Relaxed point defects in Lu2Sn2O7 (Fd-3m)

Each is one defect in a periodic cell, named by the atoms that it adds and removes. Nearby atoms may have rearranged, and its site needn't be the most stable one. Unless it was free, the lattice is the bulk crystal's, which may come from another functional.

One O vacancy (Lu16O55Sn16), relaxed in r2SCAN:
87
Lattice="0 10.3003 0 -10.3003 0 0 0 0 10.3003" pbc="T T T"
Lu -2.59 2.568 0.007
Lu -10.27 5.118 0.015
Sn -5.202 5.1 0.034
Sn -7.793 2.384 0.191
O -1.361 9.035 0.905
O -6.421 3.717 1.035
O -3.89 8.608 1.228
O -3.938 1.288 1.288
O -0.904 1.288 1.288
O -9.078 3.596 1.323
O -3.89 4.267 1.347
O -9.01 6.438 1.288
O -6.14 6.438 1.288
O -1.608 6.438 1.288
O -9.078 9.28 1.252
O -6.421 9.158 1.541
O -1.361 3.84 1.67
Sn -7.793 0.191 2.384
Sn -5.202 7.775 2.541
Lu -2.59 0.007 2.568
Sn -0.038 2.6 2.6
Lu -7.753 5.142 2.581
Sn -2.577 5.203 2.592
Lu -10.27 7.757 2.56
Lu -5.001 2.705 2.705
O -3.875 6.505 3.481
O -9.078 1.323 3.596
O -6.421 1.035 3.717
O -1.361 1.67 3.84
O -1.291 9.029 3.846
O -8.584 9.091 3.784
O -4.256 9.089 3.786
O -9.38 3.886 3.886
O -6.441 3.909 3.909
O -3.507 3.917 3.917
O -1.3 6.093 3.887
O -6.438 6.83 3.857
O -9.032 6.472 4.211
O -3.89 1.347 4.267
Lu -10.27 0.015 5.118
Sn -5.202 0.034 5.1
Lu -7.753 2.581 5.142
Lu -2.576 7.738 5.137
Sn -7.738 7.768 5.107
Sn -2.577 2.592 5.203
Lu -5.192 5.189 5.189
Sn -0.001 5.166 5.166
O -6.438 9.018 6.046
O -1.3 3.887 6.093
O -9.01 1.288 6.438
O -6.14 1.288 6.438
O -1.608 1.288 6.438
O -6.837 6.438 6.438
O -3.857 6.438 6.438
O -0.937 6.438 6.438
O -9.032 8.664 6.403
O -3.875 9.394 6.37
O -3.875 3.481 6.505
O -9.032 4.211 6.472
O -6.438 3.857 6.83
O -1.3 8.989 6.782
Lu -2.576 5.137 7.738
Lu -5.192 7.686 7.686
Sn -0.001 7.71 7.71
Lu -7.753 10.295 7.734
Sn -2.577 10.283 7.672
Sn -5.202 2.541 7.775
Lu -10.27 2.56 7.757
Sn -7.738 5.107 7.768
O -3.89 1.228 8.608
O -9.032 6.403 8.664
O -1.361 0.905 9.035
O -1.291 3.846 9.029
O -6.438 6.046 9.018
O -1.3 6.782 8.989
O -9.38 8.989 8.989
O -6.441 8.967 8.967
O -3.507 8.958 8.958
O -8.584 3.784 9.091
O -4.256 3.786 9.089
O -6.421 1.541 9.158
O -9.078 1.252 9.28
O -3.875 6.37 9.394
Lu -5.001 10.17 10.17
Lu -7.753 7.734 10.295
Sn -2.577 7.672 10.283
Sn -0.038 10.275 10.275
